Relaxed structures from a DFT study of these cases:
- (cyclopentadienyl)tris(dimethylamido)hafnium adsorbed on a full inhibitor layer of butyl(dimethylamino)dimethylsilane (bound by SiMe2(nBu)(NMe2) → SiC8H20N* + ½ H2; 1.3 per nm²) on bare Cu(111)
- the reaction HfCp(NMe2)3 → C11H22HfN3* + H* (by C-H scission; HfCp(NMe2)3 = (cyclopentadienyl)tris(dimethylamido)hafnium) at a full inhibitor layer of butyl(dimethylamino)dimethylsilane (bound by SiMe2(nBu)(NMe2) → SiC8H20N* + ½ H2; 1.3 per nm²) on bare Cu(111)
- the reaction HfCp(NMe2)3 → Hf(C5H5)(NMe2)2* + NMe2* (HfCp(NMe2)3 = (cyclopentadienyl)tris(dimethylamido)hafnium) at a full inhibitor layer of butyl(dimethylamino)dimethylsilane (bound by SiMe2(nBu)(NMe2) → SiC8H20N* + ½ H2; 1.3 per nm²) on bare Cu(111)
- the reaction [C8H20NSi]* + HfCp(NMe2)3 → NMe2* + [C8H20NSi]Hf(C5H5)(NMe2)2* (HfCp(NMe2)3 = (cyclopentadienyl)tris(dimethylamido)hafnium) at a full inhibitor layer of butyl(dimethylamino)dimethylsilane (bound by SiMe2(nBu)(NMe2) → SiC8H20N* + ½ H2; 1.3 per nm²) on bare Cu(111)
- (cyclopentadienyl)tris(dimethylamido)hafnium adsorbed on a full inhibitor layer of butyl(dimethylamino)dimethylsilane (bound by SiMe2(nBu)(NMe2) → SiC8H20N* + ½ H2; 1.3 per nm²), less one molecule per cell, on bare Cu(111)
- the reaction HfCp(NMe2)3 → C11H22HfN3* + H* (by C-H scission; HfCp(NMe2)3 = (cyclopentadienyl)tris(dimethylamido)hafnium) at a full inhibitor layer of butyl(dimethylamino)dimethylsilane (bound by SiMe2(nBu)(NMe2) → SiC8H20N* + ½ H2; 1.3 per nm²), less one molecule per cell, on bare Cu(111)
- the reaction HfCp(NMe2)3 → Hf(C5H5)(NMe2)2* + NMe2* (HfCp(NMe2)3 = (cyclopentadienyl)tris(dimethylamido)hafnium) at a full inhibitor layer of butyl(dimethylamino)dimethylsilane (bound by SiMe2(nBu)(NMe2) → SiC8H20N* + ½ H2; 1.3 per nm²), less one molecule per cell, on bare Cu(111)
- the reaction [C8H20NSi]* + HfCp(NMe2)3 → NMe2* + [C8H20NSi]Hf(C5H5)(NMe2)2* (HfCp(NMe2)3 = (cyclopentadienyl)tris(dimethylamido)hafnium) at a full inhibitor layer of butyl(dimethylamino)dimethylsilane (bound by SiMe2(nBu)(NMe2) → SiC8H20N* + ½ H2; 1.3 per nm²), less one molecule per cell, on bare Cu(111)

They can include metastable forms and reference structures, such as a clean host or a free molecule. Learned potentials proposed many of the starting structures, and made any amorphous part.

A slab (C27Cu108H63HfN5Si2), relaxed in r2SCAN+rVV10 with the first 54 atoms held:
206
Lattice="13.0813 0 0 -6.5407 11.3288 0 0 0 27.5" pbc="T T F"
Cu 2.907 0 6
Cu 7.267 0 6
Cu 11.628 0 6
Cu 0.727 1.259 6
Cu 5.087 1.259 6
Cu 9.448 1.259 6
Cu -1.454 2.518 6
Cu 2.907 2.518 6
Cu 7.267 2.518 6
Cu 0.727 3.776 6
Cu 5.087 3.776 6
Cu 9.448 3.776 6
Cu -1.454 5.035 6
Cu 2.907 5.035 6
Cu 7.267 5.035 6
Cu -3.634 6.294 6
Cu 0.727 6.294 6
Cu 5.087 6.294 6
Cu -1.454 7.553 6
Cu 2.907 7.553 6
Cu 7.267 7.553 6
Cu -3.634 8.811 6
Cu 0.727 8.811 6
Cu 5.087 8.811 6
Cu -5.814 10.07 6
Cu -1.453 10.07 6
Cu 2.907 10.07 6
Cu 1.454 0 8.055
Cu 5.814 0 8.055
Cu 10.174 0 8.055
Cu -0.727 1.259 8.055
Cu 3.634 1.259 8.055
Cu 7.994 1.259 8.055
Cu 1.454 2.518 8.055
Cu 5.814 2.518 8.055
Cu 10.174 2.518 8.055
Cu -0.727 3.776 8.055
Cu 3.634 3.776 8.055
Cu 7.994 3.776 8.055
Cu -2.907 5.035 8.055
Cu 1.454 5.035 8.055
Cu 5.814 5.035 8.055
Cu -0.727 6.294 8.055
Cu 3.634 6.294 8.055
Cu 7.994 6.294 8.055
Cu -2.907 7.553 8.055
Cu 1.454 7.553 8.055
Cu 5.814 7.553 8.055
Cu -5.087 8.811 8.055
Cu -0.727 8.811 8.055
Cu 3.634 8.811 8.055
Cu -2.907 10.07 8.055
Cu 1.454 10.07 8.055
Cu 5.814 10.07 8.055
Cu 2.181 1.244 10.099
Cu 6.51 1.242 10.127
Cu 10.899 1.233 10.109
Cu -0.011 2.511 10.077
Cu 4.364 2.482 10.127
Cu 8.717 2.506 10.08
Cu -2.173 3.798 10.127
Cu 2.176 3.768 10.082
Cu 6.534 3.76 10.083
Cu -0.018 5.031 10.102
Cu 4.353 5.021 10.083
Cu 8.721 5.037 10.13
Cu -2.207 6.282 10.14
Cu 2.161 6.281 10.109
Cu 6.525 6.276 10.085
Cu -0.007 7.534 10.091
Cu 8.72 7.518 10.112
Cu 4.366 7.555 10.111
Cu -2.173 8.799 10.122
Cu 2.181 8.796 10.077
Cu 6.537 8.801 10.078
Cu -4.38 10.071 10.117
Cu -0.014 10.061 10.103
Cu 4.357 10.057 10.088
Cu -2.189 11.319 10.095
Cu 2.169 11.321 10.087
Cu 6.528 11.318 10.089
Cu 9.444 1.241 12.129
Cu 0.719 1.26 12.104
Cu 2.889 2.532 12.118
Cu 7.258 2.503 12.12
Cu 11.621 2.503 12.102
Cu 0.732 3.739 12.101
Cu 9.432 3.74 12.111
Cu 5.078 3.755 12.121
Cu 2.908 5.02 12.122
Cu 7.223 5 12.115
Cu 5.069 6.273 12.134
Cu 2.908 7.541 12.137
Cu 7.231 7.517 12.096
Cu -1.453 7.55 12.146
Cu -3.673 8.781 12.08
Cu 0.749 8.811 12.101
Cu 2.885 10.055 12.105
Cu 0.748 11.321 12.128
Cu -1.439 5.047 12.247
Cu 0.749 6.272 12.153
Cu 5.079 8.799 12.175
Cu -1.453 10.059 12.153
Cu 7.248 10.051 12.176
Cu -3.658 11.325 12.152
Cu 5.075 11.316 12.188
Cu 5.066 1.212 12.293
Cu 9.387 6.259 12.309
H 5.813 10.068 13.139
C 4.429 0.052 13.921
C -0.899 6.216 13.923
H -1.011 7.319 14.066
H -1.842 10.304 14.068
H 3.35 0.072 14.183
H 0.119 6.025 14.297
H 10.366 3.257 14.533
H 3.864 9.535 14.484
H 1.135 1.347 14.627
H -0.197 3.42 14.646
H 8.364 8.1 14.606
H 8.81 0.858 14.678
H 11.747 1.212 14.695
H 3.298 2.861 14.74
H 5.805 3.081 14.725
H 1.882 4.837 14.746
N 9.376 6.252 14.709
H 4.37 5.09 14.8
H 7.299 5.904 14.752
H -2.98 8.24 14.824
H 1.375 9.816 14.765
H 8.285 4.452 14.859
H 4.743 7.498 15.017
C -3.855 7.653 15.116
C 8.217 5.491 15.185
Si -2.114 5.582 15.171
H 6.335 8.21 15.27
Si 5.311 0.764 15.417
H 7.829 2.136 15.382
C 10.879 3.722 15.388
N 6.956 0.233 15.478
C 0.626 1.039 15.549
C 8.113 1.091 15.502
C -0.802 3.117 15.515
H 2.356 6.336 15.533
C 4.069 9.877 15.5
C -0.787 1.595 15.568
C 5.276 2.629 15.577
C 3.856 3.19 15.631
C 2.393 5.246 15.624
H -0.161 9.543 15.582
C 0.741 10.16 15.597
H -5.9 11.274 15.568
C 3.814 4.711 15.669
C 5.395 7.955 15.767
H 3.643 10.812 15.842
H -3.99 7.744 16.206
H 10.279 3.488 16.279
H 8.13 5.521 16.286
N 4.794 9.175 16.313
H 1.224 1.419 16.384
H -0.285 3.52 16.397
H 8.671 0.995 16.452
H 11.742 1.249 16.452
H 3.314 2.786 16.496
H 5.828 2.92 16.483
H 1.82 4.949 16.51
H 1.272 9.948 16.543
H 4.346 5.07 16.562
H 5.594 7.239 16.566
C 4.401 0.04 16.908
H 3.337 0.289 16.878
C -1.664 6.275 16.87
H -1.504 7.356 16.851
H -2.069 10.276 16.927
H -5.293 9.475 17.059
H -0.734 5.815 17.215
H -2.434 6.062 17.619
H 2.91 6.683 17.758
H 2.632 8.419 17.75
H 4.811 0.416 17.851
C 7.416 9.593 18.066
H 0.554 0.46 18.193
H 9.866 1.697 18.307
C 2.887 7.57 18.399
Hf 4.95 9.519 18.469
H 8.101 0.029 18.661
H 11.542 1.294 18.676
C -6.029 10.822 18.671
H 7.385 7.51 18.846
N 3.637 11.019 18.896
C 10.51 1.105 18.971
C 7.215 8.564 19.012
H 2.064 7.457 19.119
N 4.17 7.765 19.067
H 4.565 5.702 19.199
C 2.259 10.838 19.332
H 1.978 9.787 19.359
C 4.524 6.596 19.837
H 10.368 1.488 19.993
C 6.621 10.553 19.99
C 6.71 9.154 20.198
H 5.495 6.719 20.312
H 2.114 11.249 20.341
H 3.782 6.398 20.623
H 6.265 11.28 20.704
H 6.441 8.636 21.106

A slab (C27Cu108H63HfN5Si2, net moment 0.5 μB), relaxed in r2SCAN+rVV10 with the first 54 atoms held:
206
Lattice="13.0813 0 0 -6.5407 11.3288 0 0 0 27.5" pbc="T T F"
Cu 2.907 0 6
Cu 7.267 0 6
Cu 11.628 0 6
Cu 0.727 1.259 6
Cu 5.087 1.259 6
Cu 9.448 1.259 6
Cu -1.454 2.518 6
Cu 2.907 2.518 6
Cu 7.267 2.518 6
Cu 0.727 3.776 6
Cu 5.087 3.776 6
Cu 9.448 3.776 6
Cu -1.454 5.035 6
Cu 2.907 5.035 6
Cu 7.267 5.035 6
Cu -3.634 6.294 6
Cu 0.727 6.294 6
Cu 5.087 6.294 6
Cu -1.454 7.553 6
Cu 2.907 7.553 6
Cu 7.267 7.553 6
Cu -3.634 8.811 6
Cu 0.727 8.811 6
Cu 5.087 8.811 6
Cu -5.814 10.07 6
Cu -1.453 10.07 6
Cu 2.907 10.07 6
Cu 1.454 0 8.055
Cu 5.814 0 8.055
Cu 10.174 0 8.055
Cu -0.727 1.259 8.055
Cu 3.634 1.259 8.055
Cu 7.994 1.259 8.055
Cu 1.454 2.518 8.055
Cu 5.814 2.518 8.055
Cu 10.174 2.518 8.055
Cu -0.727 3.776 8.055
Cu 3.634 3.776 8.055
Cu 7.994 3.776 8.055
Cu -2.907 5.035 8.055
Cu 1.454 5.035 8.055
Cu 5.814 5.035 8.055
Cu -0.727 6.294 8.055
Cu 3.634 6.294 8.055
Cu 7.994 6.294 8.055
Cu -2.907 7.553 8.055
Cu 1.454 7.553 8.055
Cu 5.814 7.553 8.055
Cu -5.087 8.811 8.055
Cu -0.727 8.811 8.055
Cu 3.634 8.811 8.055
Cu -2.907 10.07 8.055
Cu 1.454 10.07 8.055
Cu 5.814 10.07 8.055
Cu 2.176 1.245 10.097
Cu 10.893 1.254 10.073
Cu -0.008 2.508 10.081
Cu 4.364 2.474 10.12
Cu 8.714 2.508 10.075
Cu -2.169 3.799 10.128
Cu 2.174 3.766 10.081
Cu 6.531 3.756 10.071
Cu -0.017 5.03 10.103
Cu 4.349 5.019 10.08
Cu 8.722 5.038 10.123
Cu -2.21 6.283 10.134
Cu 2.157 6.281 10.111
Cu 6.525 6.288 10.093
Cu -0.007 7.536 10.082
Cu 4.363 7.546 10.097
Cu 8.71 7.515 10.13
Cu -2.169 8.802 10.115
Cu 2.185 8.8 10.072
Cu 6.537 8.806 10.063
Cu -4.375 10.062 10.105
Cu -0.006 10.082 10.137
Cu 4.369 10.054 10.095
Cu -2.195 11.318 10.087
Cu 2.148 11.32 10.129
Cu 6.535 11.309 10.102
Cu 6.521 1.222 10.162
Cu 11.607 0.018 12.11
Cu 0.707 1.238 12.128
Cu 9.467 1.266 12.104
Cu -1.451 2.517 12.112
Cu 2.878 2.521 12.116
Cu 7.264 2.522 12.098
Cu 0.729 3.736 12.106
Cu 5.066 3.744 12.104
Cu 9.44 3.747 12.101
Cu 2.893 5.013 12.128
Cu 7.214 5.008 12.092
Cu 5.051 6.249 12.124
Cu 2.907 7.535 12.125
Cu 7.204 7.54 12.137
Cu -1.449 7.559 12.132
Cu -3.651 8.786 12.076
Cu 0.761 8.81 12.067
Cu 2.941 10.041 12.104
Cu -1.469 10.07 12.147
Cu -3.68 11.324 12.143
Cu -1.445 5.064 12.239
Cu 0.744 6.271 12.16
Cu 5.075 8.789 12.174
Cu 7.243 10.054 12.189
Cu 7.336 -0.001 12.343
Cu 5.051 1.203 12.252
Cu 9.369 6.257 12.315
H 6.526 8.781 13.12
C -0.917 6.328 13.899
C 4.595 0.033 13.955
H -1.073 7.427 14.04
H -1.873 10.256 14.089
H 3.582 0.265 14.322
H 0.104 6.169 14.287
H 6.373 2.968 14.484
H 10.649 3.25 14.548
H 4.81 4.967 14.636
N 9.317 6.168 14.626
H 8.04 7.85 14.631
H 1.971 9.511 14.587
H 5.201 10.089 14.608
H 3.877 2.714 14.732
H 0.015 3.784 14.653
H 8.439 4.247 14.741
H 7.291 5.587 14.693
N 0.895 11.322 14.67
H 9.511 0.355 14.769
H -0.663 1.436 14.809
H 8.512 1.808 14.796
H -3.326 8.238 14.784
H 0.233 9.311 14.787
H 1.728 2.124 14.859
H 2.35 4.606 14.977
H 4.985 7.461 14.97
C 8.258 5.262 15.095
Si -2.125 5.653 15.132
C -4.099 7.524 15.083
C 1.087 9.925 15.086
Si 5.846 0.646 15.179
C 8.577 0.781 15.156
C 5.921 2.507 15.374
C -2.006 3.804 15.396
C 5.876 9.946 15.448
C -0.529 3.438 15.546
C 4.508 3.062 15.562
C 4.416 4.581 15.588
H 6.658 10.67 15.621
C -0.245 1.951 15.686
H 2.869 6.128 15.677
H 3.731 8.472 15.714
H 1.535 0.662 15.805
C 1.255 1.716 15.758
C 2.977 5.045 15.761
C 4.687 7.971 15.896
H 6.557 2.772 16.23
H 8.186 5.258 16.196
H -4.215 7.553 16.176
H 1.22 9.84 16.175
H 8.63 0.786 16.258
H 10.509 3.513 16.291
N 5.715 8.938 16.286
H -0.083 3.971 16.396
H 5.067 4.983 16.375
H 4.06 2.655 16.478
H -0.766 1.547 16.566
H 1.695 2.217 16.624
H 2.569 4.732 16.728
H 4.554 7.223 16.677
H -4.34 10 16.688
C -1.777 6.429 16.818
H -1.76 7.521 16.781
H -1.239 10.19 16.864
C -1.088 11.272 16.884
H -0.798 6.101 17.176
H 4.53 0.39 17.266
H 3.846 10.519 17.423
H 6.245 0.158 17.609
H -2.517 6.119 17.564
C -4.629 9.91 17.726
H 0.648 0.387 18.06
H -3.627 8.026 18.341
Hf 6.28 8.72 18.328
H 7.168 4.903 18.441
H 4.787 5.22 18.516
H 2.569 10.01 18.54
C 3.611 10.358 18.476
C -5.439 10.817 18.451
C -4.262 8.86 18.595
H 8.265 6.226 18.849
N 6.222 6.743 18.85
H 10.199 0.004 18.987
H 4.111 6.789 18.982
C 7.292 5.792 19.076
C 4.944 6.105 19.148
N 4.518 9.397 19.069
C -5.579 10.32 19.769
C -4.855 9.105 19.857
H 7.306 5.442 20.12
H 4.906 5.767 20.195
C 4.222 9.18 20.471
H 3.213 8.763 20.607
H -6.146 10.783 20.563
H -4.765 8.477 20.731
H 4.929 8.471 20.915
H 4.272 10.114 21.052

A slab (C27Cu108H63HfN5Si2), relaxed in r2SCAN+rVV10 with the first 54 atoms held:
206
Lattice="13.0813 0 0 -6.5407 11.3288 0 0 0 27.5" pbc="T T F"
Cu 2.907 0 6
Cu 7.267 0 6
Cu 11.628 0 6
Cu 0.727 1.259 6
Cu 5.087 1.259 6
Cu 9.448 1.259 6
Cu -1.454 2.518 6
Cu 2.907 2.518 6
Cu 7.267 2.518 6
Cu 0.727 3.776 6
Cu 5.087 3.776 6
Cu 9.448 3.776 6
Cu -1.454 5.035 6
Cu 2.907 5.035 6
Cu 7.267 5.035 6
Cu -3.634 6.294 6
Cu 0.727 6.294 6
Cu 5.087 6.294 6
Cu -1.454 7.553 6
Cu 2.907 7.553 6
Cu 7.267 7.553 6
Cu -3.634 8.811 6
Cu 0.727 8.811 6
Cu 5.087 8.811 6
Cu -5.814 10.07 6
Cu -1.453 10.07 6
Cu 2.907 10.07 6
Cu 1.454 0 8.055
Cu 5.814 0 8.055
Cu 10.174 0 8.055
Cu -0.727 1.259 8.055
Cu 3.634 1.259 8.055
Cu 7.994 1.259 8.055
Cu 1.454 2.518 8.055
Cu 5.814 2.518 8.055
Cu 10.174 2.518 8.055
Cu -0.727 3.776 8.055
Cu 3.634 3.776 8.055
Cu 7.994 3.776 8.055
Cu -2.907 5.035 8.055
Cu 1.454 5.035 8.055
Cu 5.814 5.035 8.055
Cu -0.727 6.294 8.055
Cu 3.634 6.294 8.055
Cu 7.994 6.294 8.055
Cu -2.907 7.553 8.055
Cu 1.454 7.553 8.055
Cu 5.814 7.553 8.055
Cu -5.087 8.811 8.055
Cu -0.727 8.811 8.055
Cu 3.634 8.811 8.055
Cu -2.907 10.07 8.055
Cu 1.454 10.07 8.055
Cu 5.814 10.07 8.055
Cu 2.184 1.244 10.071
Cu 6.531 1.229 10.063
Cu 10.901 1.271 10.082
Cu -0.009 2.509 10.084
Cu 4.341 2.5 10.083
Cu 8.722 2.522 10.11
Cu 2.175 3.759 10.119
Cu 6.527 3.764 10.06
Cu 10.873 3.776 10.14
Cu -0.024 5.03 10.106
Cu 4.348 5.041 10.084
Cu 8.724 5.001 10.12
Cu -2.171 6.254 10.127
Cu 2.187 6.3 10.092
Cu 6.513 6.284 10.075
Cu 0.001 7.54 10.089
Cu 8.719 7.536 10.062
Cu -2.175 8.814 10.111
Cu 2.172 8.788 10.101
Cu 6.515 8.804 10.136
Cu -0.033 10.044 10.131
Cu 4.357 10.029 10.118
Cu -4.382 10.075 10.147
Cu -2.2 11.296 10.136
Cu 2.176 11.293 10.072
Cu 6.543 11.301 10.09
Cu 4.357 7.577 10.167
Cu 11.58 0.016 12.045
Cu 0.724 1.241 12.056
Cu 9.424 1.207 12.061
Cu 5.112 1.267 12.087
Cu 7.213 2.485 12.061
Cu 11.619 2.502 12.137
Cu 0.74 3.785 12.098
Cu 5.076 3.771 12.085
Cu 2.902 5.044 12.126
Cu 7.22 5.012 12.078
Cu 0.753 6.308 12.107
Cu 9.454 6.261 12.114
Cu -1.443 7.506 12.101
Cu 7.293 7.461 12.059
Cu -3.63 8.762 12.07
Cu 0.728 8.785 12.143
Cu 2.887 10.029 12.142
Cu 0.725 11.308 12.091
Cu 2.887 0.024 12.215
Cu 2.909 2.503 12.161
Cu 5.063 6.295 12.152
Cu 7.269 10.019 12.199
Cu 9.353 3.735 12.309
Cu -1.467 4.965 12.306
Cu 2.92 7.55 12.279
Cu -1.473 10.083 12.301
Cu 5.063 8.793 12.495
N 6.361 9.573 13.892
C 2.568 1.078 13.952
C -1.149 3.682 13.996
H 2.701 2.17 14.118
H -1.181 2.563 14.054
H 11.916 0.108 14.166
H 1.541 0.886 14.286
H 8.049 1.643 14.33
H 7.272 7.688 14.266
H -0.139 3.897 14.363
H 3.58 4.341 14.371
H 1.101 5.657 14.395
H 9.792 1.45 14.526
H 5.846 5.736 14.523
H -1.68 8.23 14.531
H -3.311 8.895 14.504
N 9.105 3.449 14.578
H 7.023 3.708 14.579
H -0.409 6.504 14.619
N -1.753 10.323 14.577
H 7.949 5.201 14.744
H 2.381 9.892 14.739
C 5.945 10.687 14.735
H -3.065 6.452 14.835
C 7.012 8.621 14.784
H 0.173 9.507 14.76
H 0.12 11.28 14.775
C 8.925 2.023 14.87
C -2.316 9.02 14.941
H 5.418 2.227 14.956
C 7.908 4.154 15.042
C 0.505 6.198 15.148
Hf 3.188 7.345 15.105
C -0.388 10.376 15.116
Si 3.777 0.367 15.181
C 3.874 4.968 15.205
H -5.146 9.03 15.208
H -6.276 11.2 15.191
Si 10.636 4.085 15.262
C 5.087 5.698 15.291
H 5.314 10.322 15.547
H 6.346 8.382 15.619
H 3.416 10.993 15.637
C -2.796 5.861 15.716
N 1.238 7.31 15.689
C 2.792 10.1 15.739
C 4.846 1.785 15.781
H 8.775 1.839 15.942
H 0.226 5.475 15.931
H 4.079 2.537 16.009
H -2.386 8.88 16.029
H 7.79 4.093 16.135
H -1.944 6.336 16.199
N 3.566 8.979 16.244
H -0.382 10.355 16.216
C 3.14 5.196 16.387
H 9.449 5.894 16.42
H 1.956 10.35 16.408
H 0.609 3.225 16.461
C 5.089 6.376 16.524
H -4.454 10.367 16.515
H 2.171 4.788 16.617
H 6.737 1.338 16.744
H 10.917 2.076 16.704
C -3.676 11.103 16.717
C 10.87 3.155 16.898
H 5.877 7.01 16.895
H -0.361 8.011 16.874
C 5.721 1.624 17.032
C 0.693 7.718 16.961
H 2.382 0.641 17.176
H 5.988 3.751 17.218
C 3.879 6.082 17.196
H 0.111 1.79 17.317
C 0.276 2.867 17.442
H 9.924 3.312 17.438
H 1.246 8.562 17.373
C 4.091 9.302 17.55
H 4.686 10.227 17.523
H -3 10.673 17.461
H 5.356 0.81 17.672
H 0.736 6.892 17.695
C -1.046 3.529 17.821
C 5.78 2.899 17.871
H -0.907 4.617 17.859
H 4.725 8.509 17.938
H 2.325 2.717 18.184
H 3.568 6.471 18.155
H 4.787 3.093 18.293
H 3.278 9.476 18.272
C 1.351 3.101 18.496
H 7.817 2.668 18.572
H 1.473 4.167 18.706
H -1.286 3.229 18.848
C 6.815 2.822 18.983
H 1.081 2.614 19.436
H 6.838 3.736 19.581
H 6.609 1.988 19.659

A slab (C27Cu108H63HfN5Si2), relaxed in r2SCAN+rVV10 with the first 54 atoms held:
206
Lattice="13.0813 0 0 -6.5407 11.3288 0 0 0 27.5" pbc="T T F"
Cu 2.907 0 6
Cu 7.267 0 6
Cu 11.628 0 6
Cu 0.727 1.259 6
Cu 5.087 1.259 6
Cu 9.448 1.259 6
Cu -1.454 2.518 6
Cu 2.907 2.518 6
Cu 7.267 2.518 6
Cu 0.727 3.776 6
Cu 5.087 3.776 6
Cu 9.448 3.776 6
Cu -1.454 5.035 6
Cu 2.907 5.035 6
Cu 7.267 5.035 6
Cu -3.634 6.294 6
Cu 0.727 6.294 6
Cu 5.087 6.294 6
Cu -1.454 7.553 6
Cu 2.907 7.553 6
Cu 7.267 7.553 6
Cu -3.634 8.811 6
Cu 0.727 8.811 6
Cu 5.087 8.811 6
Cu -5.814 10.07 6
Cu -1.453 10.07 6
Cu 2.907 10.07 6
Cu 1.454 0 8.055
Cu 5.814 0 8.055
Cu 10.174 0 8.055
Cu -0.727 1.259 8.055
Cu 3.634 1.259 8.055
Cu 7.994 1.259 8.055
Cu 1.454 2.518 8.055
Cu 5.814 2.518 8.055
Cu 10.174 2.518 8.055
Cu -0.727 3.776 8.055
Cu 3.634 3.776 8.055
Cu 7.994 3.776 8.055
Cu -2.907 5.035 8.055
Cu 1.454 5.035 8.055
Cu 5.814 5.035 8.055
Cu -0.727 6.294 8.055
Cu 3.634 6.294 8.055
Cu 7.994 6.294 8.055
Cu -2.907 7.553 8.055
Cu 1.454 7.553 8.055
Cu 5.814 7.553 8.055
Cu -5.087 8.811 8.055
Cu -0.727 8.811 8.055
Cu 3.634 8.811 8.055
Cu -2.907 10.07 8.055
Cu 1.454 10.07 8.055
Cu 5.814 10.07 8.055
Cu 2.189 1.248 10.071
Cu 6.536 1.236 10.07
Cu 10.901 1.269 10.078
Cu -0.003 2.513 10.076
Cu 4.345 2.505 10.085
Cu 8.724 2.526 10.116
Cu 2.174 3.761 10.13
Cu 6.531 3.767 10.066
Cu 10.874 3.78 10.132
Cu -0.02 5.032 10.099
Cu 4.354 5.044 10.086
Cu 8.727 5.006 10.125
Cu -2.171 6.26 10.128
Cu 2.192 6.303 10.092
Cu 6.517 6.286 10.082
Cu 0 7.546 10.087
Cu 8.72 7.542 10.066
Cu -2.176 8.822 10.116
Cu 2.176 8.789 10.103
Cu 6.516 8.805 10.143
Cu 4.359 10.027 10.121
Cu -0.031 10.051 10.135
Cu -2.195 11.3 10.138
Cu 2.178 11.294 10.075
Cu 6.543 11.302 10.087
Cu 4.363 7.575 10.171
Cu -4.382 10.079 10.154
Cu 11.581 0.013 12.042
Cu 0.725 1.24 12.042
Cu 9.425 1.213 12.067
Cu 5.119 1.272 12.089
Cu 7.224 2.495 12.081
Cu 11.619 2.499 12.108
Cu 0.735 3.791 12.111
Cu 5.082 3.776 12.092
Cu 2.91 5.046 12.126
Cu 7.229 5.013 12.092
Cu 0.754 6.317 12.088
Cu 9.455 6.268 12.12
Cu -1.443 7.517 12.102
Cu 7.295 7.467 12.067
Cu -3.63 8.77 12.082
Cu 0.736 8.791 12.141
Cu 2.893 10.03 12.148
Cu 0.732 11.317 12.098
Cu 2.895 0.025 12.218
Cu 2.91 2.505 12.169
Cu 5.069 6.299 12.171
Cu 7.262 10.024 12.206
Cu 9.368 3.741 12.318
Cu -1.465 4.983 12.281
Cu 2.933 7.554 12.285
Cu -1.463 10.086 12.312
Cu 5.065 8.792 12.534
C -1.022 3.706 13.916
N 6.357 9.596 13.915
C 2.654 1.07 13.967
H -1.064 2.584 13.979
H 2.78 2.164 14.128
H 11.879 0.112 14.174
H 1.631 0.871 14.307
H -0.004 3.906 14.28
H 1.25 5.72 14.335
H 7.28 7.723 14.317
H 8.15 1.661 14.43
H 9.896 1.44 14.525
H 3.566 4.341 14.46
H 5.896 5.633 14.527
N 9.246 3.448 14.632
H -0.269 6.554 14.568
H -1.613 8.211 14.552
H -3.24 8.882 14.555
N -1.675 10.306 14.579
H 7.169 3.727 14.683
H 0.255 9.485 14.741
C 5.961 10.732 14.738
H 0.205 11.258 14.742
H 8.108 5.213 14.838
C 7.055 8.679 14.808
H 2.483 9.912 14.783
C 9.061 2.024 14.922
H 5.544 2.192 14.918
H -2.937 6.435 14.988
C -2.237 9.008 14.968
C 8.068 4.164 15.13
C 0.643 6.238 15.097
Hf 3.326 7.368 15.125
C -0.3 10.358 15.098
H -6.252 11.287 15.124
Si 3.875 0.364 15.186
Si -2.27 4.059 15.25
H -5.077 9.103 15.157
C 3.909 4.967 15.275
C 5.152 5.651 15.311
H 5.391 10.384 15.602
N 1.366 7.339 15.672
H 6.44 8.484 15.694
H 3.479 11.019 15.717
C 4.97 1.773 15.755
C -2.603 5.805 15.817
C 2.879 10.107 15.79
H 0.363 5.494 15.855
H 8.972 1.833 16.002
H 4.218 2.543 15.976
H -2.281 8.879 16.059
H 7.974 4.095 16.224
H -0.28 10.346 16.197
H -1.727 6.268 16.268
N 3.681 8.996 16.278
H 11.291 1.963 16.462
H 0.352 3.294 16.526
C 3.221 5.246 16.476
C 5.215 6.358 16.528
H 2.03 10.32 16.456
H -4.363 10.399 16.544
H 9.689 5.789 16.573
H 6.872 1.354 16.711
C -3.571 11.124 16.735
C 11.303 3.02 16.759
H 2.244 4.878 16.75
H 6.039 6.966 16.863
C 0.807 7.714 16.95
H -0.243 8.019 16.856
C 5.85 1.613 17.004
H 2.503 0.674 17.19
H 6.066 3.742 17.222
C 4.015 6.123 17.241
C -0.394 3.336 17.331
H 1.36 8.541 17.393
H -2.898 10.69 17.48
H 5.505 0.781 17.632
H 10.547 3.117 17.55
C 4.207 9.312 17.586
H 4.742 10.274 17.579
H -0.37 4.365 17.715
H 0.833 6.869 17.661
C 5.878 2.875 17.862
H 4.899 8.549 17.935
H 0.07 1.365 18.039
H 2.179 2.757 18.201
H 3.747 6.54 18.2
H 4.88 3.037 18.287
H 3.4 9.411 18.329
C 0.053 2.387 18.437
H 7.921 2.693 18.56
C 1.424 2.75 18.993
C 6.914 2.807 18.974
H -0.691 2.389 19.242
H 1.414 3.749 19.439
H 6.735 1.951 19.63
H 6.907 3.707 19.591
H 1.755 2.046 19.759
